Relaxed structures from a DFT study of the aqueous equilibrium [MoO2F2(H2O)2] ⇌ [MoO2F2(OH)(H2O)]⁻ + H⁺

They can include metastable forms and fragments. Learned potentials proposed many of the starting structures.

A dissolved species (2 F, 4 H, 1 Mo and 4 O atoms, singlet), relaxed in B3LYP-D4 in a continuum of water:
11
pbc="F F F"
Mo -0.871 0.144 0.69
F -0.681 -1.732 0.438
F -0.219 1.882 0.271
O -2.502 0.334 0.282
O -0.855 0.221 2.38
O 1.46 -0.158 0.725
O -0.358 -0.023 -1.597
H 1.786 -1.008 0.387
H 1.99 0.521 0.275
H 0.038 -0.859 -1.893
H 0.21 0.678 -1.96

A dissolved species (2 F, 2 H, 1 Mo and 3 O atoms, singlet), relaxed in B3LYP-D4 in a continuum of water:
8
pbc="F F F"
Mo 0.634 -0.536 -0.023
F 1.384 1.163 -0.438
F -0.882 -1.55 0.517
O 1.11 -1.412 -1.381
O -1.079 0.853 -0.139
O 1.681 -0.976 1.224
H -0.936 1.814 -0.082
H -1.911 0.644 0.322

A dissolved species (2 F, 4 H, 1 Mo and 4 O atoms, singlet), relaxed in B3LYP-D4 in a continuum of water:
11
pbc="F F F"
Mo -0.828 0.149 0.686
F -0.539 -1.721 0.459
F -0.224 1.93 0.387
O -2.431 0.27 0.157
O -0.936 0.187 2.375
O 1.485 -0.049 0.74
O -0.267 0.091 -1.603
H 1.863 -0.881 0.41
H 2.006 0.663 0.332
H -0.789 -0.538 -2.129
H 0.662 -0.102 -1.814

A dissolved species (2 F, 4 H, 1 Mo and 4 O atoms, singlet), relaxed in B3LYP-D4 in a continuum of water:
11
pbc="F F F"
Mo -0.831 0.129 0.688
F -0.702 -1.765 0.544
F -0.081 1.839 0.304
O -2.42 0.372 0.159
O -0.923 0.261 2.373
O 1.457 -0.259 0.746
O -0.302 -0.152 -1.593
H 1.774 -1.131 0.454
H 2.033 0.394 0.313
H 0.643 -0.226 -1.804
H -0.649 0.538 -2.183

A dissolved species with 12 outer waters (2 F, 28 H, 1 Mo and 16 O atoms, singlet), relaxed in B3LYP-D4 in a continuum of water:
47
pbc="F F F"
Mo -0.585 1.425 1.611
F -0.993 -0.439 1.983
F 0.372 2.836 0.766
O -2.156 1.925 1.222
O -0.362 1.896 3.225
O 1.51 0.517 1.571
O -0.417 0.534 -0.479
H 1.606 -0.246 0.942
H 2.246 1.165 1.336
H -1.289 0.398 -0.969
H 0.11 -0.3 -0.541
O -1.914 -2.678 0.455
H -1.083 -3.17 0.632
H -1.751 -1.808 0.863
O -4.935 1.063 -0.597
H -4.126 0.785 -1.087
H -5.672 0.761 -1.148
O 0.264 -2.416 3.567
H -0.322 -1.759 3.148
H 1.061 -1.883 3.8
O 2.773 3.567 -1.263
H 2.097 3.03 -1.743
H 3.491 3.699 -1.9
O 3.446 2.204 0.999
H 4.291 1.753 0.849
H 3.253 2.691 0.155
O 1.38 -1.475 -0.238
H 2.096 -1.645 -0.867
H 1.178 -2.337 0.21
O -2.611 0.289 -1.875
H -2.617 -0.668 -2.131
H -2.346 0.811 -2.671
O -2.552 -2.411 -2.18
H -1.807 -2.721 -2.716
H -2.273 -2.557 -1.238
O 0.844 1.986 -2.484
H 0.455 1.5 -1.718
H 1.359 1.316 -2.962
O 0.604 -3.641 1.178
H 1.011 -4.519 1.205
H 0.574 -3.307 2.115
O 2.334 -0.627 3.986
H 2.099 -0.17 3.147
H 3.231 -0.965 3.843
O -1.635 1.959 -3.827
H -1.514 1.6 -4.719
H -0.726 2.031 -3.454

A dissolved species with 12 outer waters (2 F, 28 H, 1 Mo and 16 O atoms, singlet), relaxed in B3LYP-D4 in a continuum of water:
47
pbc="F F F"
Mo -1.539 -0.892 0.353
F -1.25 -2.775 0.327
F -0.941 0.897 0.121
O -2.976 -0.886 -0.559
O -2.054 -0.716 1.964
O 0.633 -1.157 1.016
O -0.407 -0.958 -1.638
H 1.1 -1.858 0.476
H 1.203 -0.349 1.009
H -0.322 -1.86 -2.045
H 0.516 -0.561 -1.642
O -3.001 -3.324 -2.324
H -3.101 -2.48 -1.845
H -3.451 -3.181 -3.171
O 1.035 3.423 0.123
H 0.199 3.604 0.634
H 1.577 4.219 0.223
O 1.167 1.056 3.725
H 1.051 0.088 3.863
H 1.537 1.118 2.818
O 1.706 -3.139 -0.431
H 2.52 -2.9 -0.9
H 1.055 -3.331 -1.137
O 2.142 1.123 1.028
H 3.096 1.239 1.153
H 1.788 2.001 0.721
O -1.434 1.815 3.341
H -1.812 1.017 2.929
H -0.49 1.566 3.513
O -1.52 1.181 -3.08
H -1.603 0.971 -4.022
H -1.217 0.347 -2.657
O 0.847 2.597 -2.554
H 0.802 2.952 -1.638
H -0.037 2.203 -2.735
O -1.265 3.804 1.489
H -1.349 3.092 2.178
H -1.305 4.639 1.98
O 1.967 0.218 -1.742
H 2.171 0.437 -0.811
H 1.657 1.081 -2.117
O 0.691 -1.704 3.757
H 1.473 -2.241 3.956
H 0.661 -1.654 2.775
O -0.269 -3.502 -2.504
H -1.257 -3.567 -2.502
H 0.006 -3.652 -3.422

A dissolved species (2 F, 3 H, 1 Mo and 4 O atoms, charge -1, singlet), relaxed in B3LYP-D4 in a continuum of water:
10
pbc="F F F"
Mo 0.763 0.413 -0.272
F -0.167 1.814 -1.254
F -0.341 1.189 1.228
O 2.228 1.25 -0.014
O -1.527 -0.5 -0.563
O 1.048 -0.587 -1.637
O 0.914 -1.061 0.983
H -2.077 -0.237 0.192
H 0.703 -0.811 1.897
H -1.544 -1.47 -0.56

A dissolved species (2 F, 1 H, 1 Mo and 3 O atoms, charge -1, singlet), relaxed in B3LYP-D4 in a continuum of water:
7
pbc="F F F"
Mo -0.164 -0.108 -0.344
F -0.872 -0.328 1.476
F -1.918 -0.896 -0.694
O -0.459 1.377 -1.13
O 0.637 -1.159 -1.422
O 1.448 0.307 0.645
H 1.328 0.807 1.469

A dissolved species (2 F, 1 H, 1 Mo and 3 O atoms, charge -1, singlet), relaxed in B3LYP-D4 in a continuum of water:
7
pbc="F F F"
Mo 0.277 -0.304 -0.185
F 1.668 -0.241 1.149
F -1.384 0.046 -1.134
O 1.276 0.072 -1.521
O 0.011 -1.989 -0.085
O -0.495 1.03 1.03
H -1.352 1.386 0.746

A dissolved species with 12 outer waters (2 F, 27 H, 1 Mo and 16 O atoms, charge -1, singlet), relaxed in B3LYP-D4 in a continuum of water:
46
pbc="F F F"
Mo 0.711 0.916 0.144
F 0.402 2.193 -1.282
F -0.622 2.24 1.037
O 2.112 1.623 0.807
O -1.372 0.158 -0.742
O 1.338 -0.305 -0.896
O 0.182 -0.218 1.601
H -2.203 0.375 -0.25
H -0.729 -0.185 2.002
H -1.358 -0.835 -0.821
O -1.219 -2.528 -0.951
H -0.623 -2.759 -0.199
H -2.056 -2.976 -0.757
O -3.658 0.842 0.6
H -4.518 0.596 0.23
H -3.55 1.823 0.459
O -1.307 2.306 3.67
H -1.728 1.426 3.65
H -0.987 2.393 2.747
O -2.706 3.696 -2.52
H -3.558 3.886 -2.942
H -2.454 2.793 -2.84
O 3.92 -1.27 -0.59
H 3.039 -0.873 -0.765
H 3.715 -2.075 -0.051
O 0.529 -2.847 1.166
H 0.134 -3.313 1.919
H 0.447 -1.879 1.387
O 5.166 -1.976 -2.944
H 4.569 -2.587 -3.401
H 4.69 -1.74 -2.111
O 3.201 -3.449 0.909
H 2.232 -3.281 1.009
H 3.262 -4.265 0.389
O -2.91 3.386 0.222
H -2.013 3.08 0.482
H -2.856 3.526 -0.754
O 5.442 0.54 0.837
H 6.356 0.235 0.741
H 4.906 -0.118 0.332
O -1.883 1.183 -3.247
H -2.598 0.635 -3.605
H -1.673 0.785 -2.367
O -2.279 -0.199 2.713
H -2.603 -1.072 2.981
H -2.891 0.114 2.003

A dissolved species with 12 outer waters (2 F, 27 H, 1 Mo and 16 O atoms, charge -1, singlet), relaxed in B3LYP-D4 in a continuum of water:
46
pbc="F F F"
Mo 1.074 1.173 -0.74
F -0.252 2.362 -1.526
F 0.321 2.071 0.929
O 2.43 2.215 -0.891
O -0.941 -0.043 -0.328
O 1.148 0.169 -2.139
O 1.749 -0.095 0.51
H -1.185 -0.147 0.627
H 1.475 -0.073 1.473
H -0.844 -0.967 -0.672
O -3.512 -2.46 -1.901
H -3.449 -1.477 -2.021
H -4.095 -2.585 -1.137
O -1.075 2.703 -4.979
H -1.303 2.661 -5.92
H -0.995 1.763 -4.7
O 1.05 -0.273 3.067
H 1.379 -1.187 3.241
H 1.662 0.379 3.494
O -0.871 0.086 -4.04
H -0.754 -0.641 -4.67
H -0.117 0.019 -3.412
O 1.456 -2.809 0.325
H 0.597 -2.921 -0.128
H 1.602 -1.833 0.303
O -2.998 0.215 -2.224
H -2.358 0.163 -2.968
H -2.402 0.277 -1.446
O -1.561 -0.336 2.316
H -0.653 -0.313 2.708
H -1.941 -1.189 2.573
O -0.844 -2.596 -1.334
H -1.816 -2.672 -1.516
H -0.426 -2.565 -2.209
O 3.726 2.804 1.59
H 3.285 2.609 0.736
H 4.651 2.549 1.452
O 1.724 -2.94 3.058
H 1.04 -3.49 3.468
H 1.558 -3.004 2.083
O 2.76 1.661 3.913
H 3.078 2.07 3.07
H 2.323 2.381 4.392
O -2.171 2.404 1.902
H -1.277 2.413 1.496
H -2.248 1.47 2.177

A dissolved species with 12 outer waters (2 F, 25 H, 1 Mo and 15 O atoms, charge -1, singlet), relaxed in B3LYP-D4 in a continuum of water:
43
pbc="F F F"
Mo 1.1 0.571 1.086
F 0.285 -0.874 2.373
F -0.77 0.613 0.516
O 1.004 1.834 2.224
O 1.752 1.296 -0.312
O 2.765 -0.285 1.606
H 2.759 -0.77 2.468
O 2.299 -1.608 3.978
H 2.485 -2.558 3.939
H 1.401 -1.506 3.595
O -0.247 -0.634 -2.802
H -1.2 -0.848 -2.689
H 0.169 -0.893 -1.949
O -0.423 2.083 -2.928
H -0.181 2.358 -3.825
H -0.272 1.101 -2.909
O 0.901 -1.351 -0.359
H 0.373 -2.085 0.033
H 1.808 -1.714 -0.516
O -3.141 1.769 -2.448
H -2.199 1.967 -2.665
H -3.181 0.786 -2.45
O 4.994 1.353 1.373
H 5.743 0.826 1.689
H 4.216 0.76 1.472
O -2.974 -1.01 -2.315
H -3.559 -1.667 -2.721
H -2.978 -1.195 -1.338
O -0.73 -2.983 1.14
H -0.396 -2.348 1.815
H -0.549 -3.871 1.482
O 3.565 -1.91 -0.456
H 3.849 -2.781 -0.141
H 3.485 -1.355 0.356
O -1.044 4.102 0.445
H -1.193 4.932 -0.032
H -1.883 3.596 0.329
O -3.36 2.618 0.122
H -4.157 3.166 0.172
H -3.326 2.299 -0.819
O -2.787 -1.248 0.367
H -2.248 -2.028 0.615
H -2.154 -0.508 0.476

A dissolved species with 12 outer waters (2 F, 25 H, 1 Mo and 15 O atoms, charge -1, singlet), relaxed in B3LYP-D4 in a continuum of water:
43
pbc="F F F"
Mo -1.019 -1.87 0.645
F -1.737 -2.351 2.441
F -0.88 -3.814 0.576
O -2.472 -1.703 -0.247
O 0.242 -1.649 -0.515
O -0.871 -0.126 1.408
H -1.566 0.174 2.06
O 3.187 3.141 -2.042
H 2.223 3.069 -1.848
H 3.576 3.53 -1.244
O 1.203 1.599 1.036
H 0.974 2.012 0.174
H 0.431 1.014 1.227
O -2.208 0.119 -2.525
H -1.266 0.14 -2.773
H -2.274 -0.593 -1.859
O -4.299 0.395 0.659
H -3.857 -0.429 0.376
H -3.817 1.092 0.151
O 0.734 0.046 -2.642
H 1.719 0.129 -2.65
H 0.565 -0.597 -1.919
O -2.887 0.7 2.98
H -3.514 0.643 2.212
H -2.827 1.644 3.188
O 3.473 0.367 -2.215
H 3.473 1.348 -2.129
H 3.378 0.038 -1.297
O 0.992 -2.245 2.075
H 0.841 -1.958 2.989
H 1.724 -1.684 1.737
O 0.557 2.53 -1.519
H 0.486 1.643 -1.957
H -0.269 2.997 -1.714
O 2.687 -0.634 0.404
H 1.979 -1.078 -0.105
H 2.262 0.225 0.653
O -2.726 2.182 -0.782
H -1.937 2.263 -0.224
H -2.482 1.499 -1.455
O 1.883 -4.92 2.069
H 1.581 -3.986 2.075
H 2.736 -4.902 2.526
